Relaxed structures from a DFT study of the reaction SiHCl3(g) → SiHCl2* + Cl* (dissociative adsorption) at the two atoms of one dimer (bare Si and bare Si) on otherwise H-covered Si0.25Ge0.75(001)-2×1

They can include metastable forms and reference structures, such as a clean host or a free molecule. Learned potentials proposed many of the starting structures, and made any amorphous part.

A slab (Cl3Ge83H47Si30), relaxed in r2SCAN+rVV10 with the first 64 atoms held:
163
Lattice="15.8444 0 0 0 15.8444 0 0 0 27.5" pbc="T T F"
H 1.981 0.81 6
H 5.942 0.81 6
H 9.903 0.81 6
H 13.864 0.81 6
H 1.981 3.152 6
H 5.942 3.152 6
H 9.903 3.152 6
H 13.864 3.152 6
H 1.981 4.771 6
H 5.942 4.809 6.032
H 9.903 4.771 6
H 13.864 4.771 6
H 1.981 7.113 6
H 5.942 7.075 6.032
H 9.903 7.113 6
H 13.864 7.113 6
H 1.981 8.732 6
H 5.942 8.732 6
H 9.903 8.732 6
H 13.864 8.77 6.032
H 13.864 11.036 6.032
H 1.981 11.074 6
H 5.942 11.074 6
H 9.903 11.074 6
H 1.981 12.731 6.032
H 5.942 12.731 6.032
H 9.903 12.693 6
H 13.864 12.693 6
H 1.981 14.997 6.032
H 5.942 14.997 6.032
H 9.903 15.035 6
H 13.864 15.035 6
Ge 1.981 1.981 7
Ge 5.942 1.981 7
Ge 9.903 1.981 7
Ge 13.864 1.981 7
Ge 1.981 5.942 7
Si 5.942 5.942 7
Ge 9.903 5.942 7
Ge 13.864 5.942 7
Ge 1.981 9.903 7
Ge 5.942 9.903 7
Ge 9.903 9.903 7
Si 13.864 9.903 7
Si 1.981 13.864 7
Si 5.942 13.864 7
Ge 9.903 13.864 7
Ge 13.864 13.864 7
Ge 0 1.981 8.401
Ge 3.961 1.981 8.401
Si 7.922 1.981 8.401
Ge 11.883 1.981 8.401
Ge 0 5.942 8.401
Si 3.961 5.942 8.401
Ge 7.922 5.942 8.401
Ge 11.883 5.942 8.401
Ge 0 9.903 8.401
Ge 3.961 9.903 8.401
Ge 7.922 9.903 8.401
Si 11.883 9.903 8.401
Ge 0 13.864 8.401
Ge 3.961 13.864 8.401
Si 7.922 13.864 8.401
Ge 11.883 13.864 8.401
Si 7.892 0 9.721
Si 11.917 11.86 9.739
Ge 3.961 0 9.818
Ge 11.941 0 9.825
Si 15.816 0.003 9.79
Ge 7.877 3.931 9.779
Ge 3.991 3.991 9.781
Ge 11.916 3.963 9.818
Ge 15.797 3.962 9.814
Ge 0.001 7.923 9.823
Ge 3.966 7.894 9.796
Ge 7.905 7.922 9.818
Ge 11.923 7.948 9.793
Ge 3.949 11.881 9.818
Ge 7.898 11.913 9.782
Si 15.835 11.879 9.776
Ge 1.98 3.974 11.118
Ge 9.879 3.953 11.114
Si 1.991 7.951 11.127
Si 1.935 11.858 11.094
Ge 9.944 11.89 11.089
Si 1.938 15.83 11.076
Ge 9.86 15.811 11.083
Si 13.911 0.027 11.246
Ge 9.921 7.959 11.162
Ge 13.865 11.881 11.199
Ge 5.979 15.84 11.247
Ge 13.859 3.938 11.337
Ge 5.937 3.953 11.291
Ge 5.939 7.913 11.284
Ge 13.876 7.92 11.297
Ge 5.937 11.9 11.277
Ge 1.98 1.94 12.435
Si 1.98 9.913 12.405
Ge 1.986 13.851 12.408
Si 9.883 13.854 12.428
Ge 9.882 1.956 12.458
Ge 9.936 5.937 12.502
Ge 1.971 5.985 12.469
Si 9.93 9.945 12.46
Ge 13.866 13.891 12.65
Si 13.869 1.928 12.689
Ge 5.915 1.965 12.748
Ge 5.945 9.907 12.717
Ge 13.857 9.925 12.727
Ge 5.949 5.938 12.753
Ge 13.891 5.949 12.793
Ge 5.962 13.874 12.752
Si 3.834 13.879 13.945
Ge 11.75 13.871 13.928
Ge 8.029 1.936 14.049
Ge 0.078 1.976 13.975
Si 3.813 1.952 13.973
Ge 11.803 1.956 13.965
Ge 3.846 5.935 14.036
Si 0.143 5.975 14.016
Ge 0.15 9.877 13.961
Ge 3.816 9.92 13.955
Ge 11.742 9.862 14.021
Ge 8.057 9.982 14.001
Ge 0.107 13.855 13.98
Si 8.089 13.854 13.956
Ge 8.029 5.903 14.096
Ge 11.785 6.016 14.099
Si 9.013 7.946 14.796
Ge 3.207 3.902 15.236
Ge 0.713 3.983 15.228
Si 0.75 7.913 15.205
Ge 0.753 11.87 15.245
Ge 3.24 11.934 15.213
Ge 11.143 11.9 15.236
Si 8.702 11.953 15.216
Ge 3.235 15.829 15.207
Si 8.675 15.775 15.206
Ge 11.121 15.828 15.236
Ge 8.736 3.904 15.334
Ge 11.228 3.942 15.275
Ge 3.188 7.944 15.262
Ge 0.74 15.842 15.252
Si 11.212 7.96 15.427
H 0.236 7.967 16.602
H 3.815 11.921 16.638
H 8.136 11.949 16.595
H 8.145 15.72 16.6
H 3.795 15.81 16.638
H 3.738 3.874 16.679
H 11.761 3.853 16.715
H 0.171 3.96 16.666
H 13.788 6.497 16.694
H 3.718 8.008 16.703
H 0.211 11.85 16.684
H 11.676 11.961 16.676
H 0.218 15.833 16.698
H 11.668 15.796 16.672
H 8.199 3.929 16.775
Si 13.718 6.928 18.096
Cl 13.724 8.957 18.222
Cl 12.038 6.193 18.967
Cl 15.339 6.201 19.089

A slab (Cl3Ge83H47Si30), relaxed in r2SCAN+rVV10 with the first 64 atoms held:
163
Lattice="15.8444 0 0 0 15.8444 0 0 0 27.5" pbc="T T F"
H 1.981 0.81 6
H 5.942 0.81 6
H 9.903 0.81 6
H 13.864 0.81 6
H 1.981 3.152 6
H 5.942 3.152 6
H 9.903 3.152 6
H 13.864 3.152 6
H 1.981 4.771 6
H 5.942 4.809 6.032
H 9.903 4.771 6
H 13.864 4.771 6
H 1.981 7.113 6
H 5.942 7.075 6.032
H 9.903 7.113 6
H 13.864 7.113 6
H 1.981 8.732 6
H 5.942 8.732 6
H 9.903 8.732 6
H 13.864 8.77 6.032
H 13.864 11.036 6.032
H 1.981 11.074 6
H 5.942 11.074 6
H 9.903 11.074 6
H 1.981 12.731 6.032
H 5.942 12.731 6.032
H 9.903 12.693 6
H 13.864 12.693 6
H 1.981 14.997 6.032
H 5.942 14.997 6.032
H 9.903 15.035 6
H 13.864 15.035 6
Ge 1.981 1.981 7
Ge 5.942 1.981 7
Ge 9.903 1.981 7
Ge 13.864 1.981 7
Ge 1.981 5.942 7
Si 5.942 5.942 7
Ge 9.903 5.942 7
Ge 13.864 5.942 7
Ge 1.981 9.903 7
Ge 5.942 9.903 7
Ge 9.903 9.903 7
Si 13.864 9.903 7
Si 1.981 13.864 7
Si 5.942 13.864 7
Ge 9.903 13.864 7
Ge 13.864 13.864 7
Ge 0 1.981 8.401
Ge 3.961 1.981 8.401
Si 7.922 1.981 8.401
Ge 11.883 1.981 8.401
Ge 0 5.942 8.401
Si 3.961 5.942 8.401
Ge 7.922 5.942 8.401
Ge 11.883 5.942 8.401
Ge 0 9.903 8.401
Ge 3.961 9.903 8.401
Ge 7.922 9.903 8.401
Si 11.883 9.903 8.401
Ge 0 13.864 8.401
Ge 3.961 13.864 8.401
Si 7.922 13.864 8.401
Ge 11.883 13.864 8.401
Si 7.892 0 9.72
Si 11.921 11.861 9.736
Ge 3.96 0 9.817
Ge 11.942 -0.001 9.823
Si 15.816 0.002 9.789
Ge 7.875 3.933 9.782
Ge 3.991 3.992 9.783
Ge 11.914 3.964 9.82
Ge 15.798 3.963 9.815
Ge 0.005 7.923 9.823
Ge 3.967 7.893 9.796
Ge 7.903 7.921 9.818
Ge 11.927 7.947 9.789
Ge 3.949 11.88 9.819
Ge 7.896 11.912 9.783
Si 15.837 11.878 9.777
Ge 1.981 3.975 11.122
Ge 9.876 3.959 11.12
Si 1.994 7.95 11.128
Si 1.935 11.856 11.095
Ge 9.948 11.898 11.082
Si 1.937 15.828 11.075
Ge 9.861 15.813 11.079
Si 13.911 0.025 11.243
Ge 9.924 7.961 11.154
Ge 13.866 11.881 11.198
Ge 5.979 15.839 11.245
Ge 13.857 3.938 11.336
Ge 5.935 3.958 11.299
Ge 5.938 7.91 11.287
Ge 13.878 7.919 11.293
Ge 5.936 11.896 11.281
Ge 1.979 1.938 12.432
Si 1.982 9.911 12.408
Si 9.943 9.951 12.441
Ge 1.986 13.851 12.407
Si 9.884 13.858 12.428
Ge 9.885 1.956 12.458
Ge 9.945 5.947 12.509
Ge 1.977 5.986 12.476
Ge 13.866 13.89 12.648
Si 13.869 1.925 12.684
Ge 5.913 1.963 12.747
Ge 5.944 9.9 12.723
Ge 13.857 9.923 12.724
Ge 5.947 5.943 12.771
Ge 13.891 5.951 12.79
Ge 5.961 13.873 12.752
Si 3.834 13.878 13.945
Ge 11.751 13.869 13.926
Si 3.811 1.948 13.97
Ge 8.029 1.93 14.043
Ge 0.076 1.971 13.971
Ge 11.807 1.953 13.965
Si 0.141 5.977 14.009
Ge 11.741 9.85 14.018
Ge 0.149 9.874 13.959
Ge 3.813 9.913 13.965
Ge 8.075 9.971 13.974
Si 8.088 13.85 13.954
Ge 0.107 13.854 13.979
Ge 3.842 5.94 14.061
Ge 8.034 5.91 14.112
Ge 11.792 6.029 14.108
Si 9.049 7.949 14.797
Ge 3.194 3.892 15.234
Ge 0.704 3.981 15.217
Si 0.723 7.911 15.217
Ge 0.754 11.869 15.242
Ge 3.241 11.933 15.214
Si 8.702 11.94 15.202
Ge 11.143 11.893 15.227
Ge 3.233 15.828 15.208
Si 8.676 15.771 15.206
Ge 11.121 15.825 15.237
Ge 8.749 3.897 15.322
Ge 11.239 3.945 15.268
Ge 3.164 7.948 15.283
Ge 0.738 15.84 15.251
Si 11.253 7.964 15.482
H 0.167 7.953 16.601
H 3.815 11.922 16.64
H 8.131 11.931 16.581
H 8.146 15.72 16.6
H 3.793 15.811 16.638
H 3.698 3.835 16.684
H 11.752 3.863 16.716
H 0.168 3.96 16.658
H 3.689 8.031 16.723
H 0.212 11.852 16.681
H 11.673 11.957 16.668
H 0.215 15.832 16.697
H 11.668 15.794 16.673
H 8.23 3.897 16.77
Cl 5.826 5.782 17.483
Cl 7.063 8.85 17.525
H 8.613 6.44 17.789
Si 7.309 6.952 18.228
Cl 7.211 6.975 20.252

A slab (Cl3Ge83H47Si30), relaxed in r2SCAN+rVV10 with the first 64 atoms held:
163
Lattice="15.8444 0 0 0 15.8444 0 0 0 27.5" pbc="T T F"
H 1.981 0.81 6
H 5.942 0.81 6
H 9.903 0.81 6
H 13.864 0.81 6
H 1.981 3.152 6
H 5.942 3.152 6
H 9.903 3.152 6
H 13.864 3.152 6
H 1.981 4.771 6
H 5.942 4.809 6.032
H 9.903 4.771 6
H 13.864 4.771 6
H 1.981 7.113 6
H 5.942 7.075 6.032
H 9.903 7.113 6
H 13.864 7.113 6
H 1.981 8.732 6
H 5.942 8.732 6
H 9.903 8.732 6
H 13.864 8.77 6.032
H 13.864 11.036 6.032
H 1.981 11.074 6
H 5.942 11.074 6
H 9.903 11.074 6
H 1.981 12.731 6.032
H 5.942 12.731 6.032
H 9.903 12.693 6
H 13.864 12.693 6
H 1.981 14.997 6.032
H 5.942 14.997 6.032
H 9.903 15.035 6
H 13.864 15.035 6
Ge 1.981 1.981 7
Ge 5.942 1.981 7
Ge 9.903 1.981 7
Ge 13.864 1.981 7
Ge 1.981 5.942 7
Si 5.942 5.942 7
Ge 9.903 5.942 7
Ge 13.864 5.942 7
Ge 1.981 9.903 7
Ge 5.942 9.903 7
Ge 9.903 9.903 7
Si 13.864 9.903 7
Si 1.981 13.864 7
Si 5.942 13.864 7
Ge 9.903 13.864 7
Ge 13.864 13.864 7
Ge 0 1.981 8.401
Ge 3.961 1.981 8.401
Si 7.922 1.981 8.401
Ge 11.883 1.981 8.401
Ge 0 5.942 8.401
Si 3.961 5.942 8.401
Ge 7.922 5.942 8.401
Ge 11.883 5.942 8.401
Ge 0 9.903 8.401
Ge 3.961 9.903 8.401
Ge 7.922 9.903 8.401
Si 11.883 9.903 8.401
Ge 0 13.864 8.401
Ge 3.961 13.864 8.401
Si 7.922 13.864 8.401
Ge 11.883 13.864 8.401
Si 7.891 -0.001 9.719
Si 11.918 11.86 9.739
Ge 3.96 0 9.816
Ge 11.942 0 9.824
Si 15.816 0.003 9.789
Ge 7.877 3.932 9.78
Ge 3.99 3.992 9.783
Ge 11.917 3.963 9.819
Ge 15.798 3.963 9.815
Ge 0.002 7.922 9.824
Ge 3.966 7.894 9.796
Ge 7.907 7.921 9.819
Ge 11.926 7.948 9.792
Ge 3.949 11.88 9.818
Ge 7.896 11.913 9.781
Si 15.836 11.879 9.776
Ge 1.979 3.976 11.122
Ge 9.88 3.955 11.115
Si 1.991 7.95 11.128
Si 1.935 11.858 11.094
Ge 9.942 11.893 11.086
Si 1.938 15.83 11.075
Ge 9.858 15.809 11.078
Si 13.912 0.027 11.245
Ge 9.924 7.956 11.162
Ge 13.866 11.881 11.199
Ge 5.979 15.839 11.243
Ge 13.86 3.94 11.339
Ge 5.937 3.956 11.293
Ge 5.94 7.914 11.283
Ge 13.877 7.916 11.3
Ge 5.937 11.899 11.278
Ge 1.98 1.94 12.434
Si 1.981 9.912 12.405
Ge 1.986 13.852 12.407
Si 9.883 13.855 12.427
Ge 9.879 1.953 12.453
Ge 9.95 5.937 12.509
Ge 1.968 5.987 12.477
Si 9.933 9.947 12.453
Ge 13.867 13.891 12.649
Si 13.871 1.928 12.688
Ge 5.914 1.962 12.743
Ge 5.945 9.905 12.718
Ge 13.861 9.924 12.725
Ge 5.951 5.943 12.756
Ge 13.894 5.948 12.803
Ge 5.961 13.875 12.751
Si 3.834 13.88 13.944
Ge 11.75 13.873 13.926
Si 3.816 1.949 13.969
Ge 8.026 1.932 14.043
Ge 0.08 1.975 13.976
Ge 11.801 1.95 13.955
Ge 3.846 5.939 14.04
Si 0.144 5.976 14.031
Ge 0.154 9.876 13.961
Ge 3.815 9.918 13.957
Ge 11.743 9.867 14.015
Ge 8.061 9.98 13.996
Ge 0.108 13.856 13.979
Si 8.088 13.855 13.953
Ge 8.035 5.909 14.095
Ge 11.792 6.015 14.121
Si 9.025 7.95 14.8
Ge 3.216 3.9 15.232
Ge 0.724 3.977 15.231
Si 0.741 7.919 15.223
Ge 0.755 11.872 15.242
Ge 3.241 11.934 15.211
Ge 11.142 11.902 15.232
Si 8.701 11.953 15.21
Ge 3.236 15.829 15.207
Si 8.674 15.775 15.205
Ge 11.12 15.828 15.235
Ge 8.727 3.902 15.327
Ge 11.217 3.928 15.269
Ge 3.182 7.946 15.269
Ge 0.741 15.841 15.252
Si 11.228 7.974 15.439
H 0.209 7.983 16.613
H 3.815 11.922 16.637
H 8.135 11.947 16.59
H 8.144 15.722 16.599
H 3.798 15.811 16.637
H 11.733 3.787 16.712
H 0.202 3.938 16.675
H 3.748 3.867 16.673
H 3.724 8.013 16.706
H 0.214 11.852 16.681
H 11.675 11.959 16.672
H 0.219 15.832 16.699
H 11.669 15.802 16.67
H 8.196 3.923 16.77
Cl 13.884 6.024 17.508
H 11.019 6.022 17.905
Si 12.24 6.137 18.706
Cl 12.259 7.91 19.692
Cl 12.31 4.611 20.047
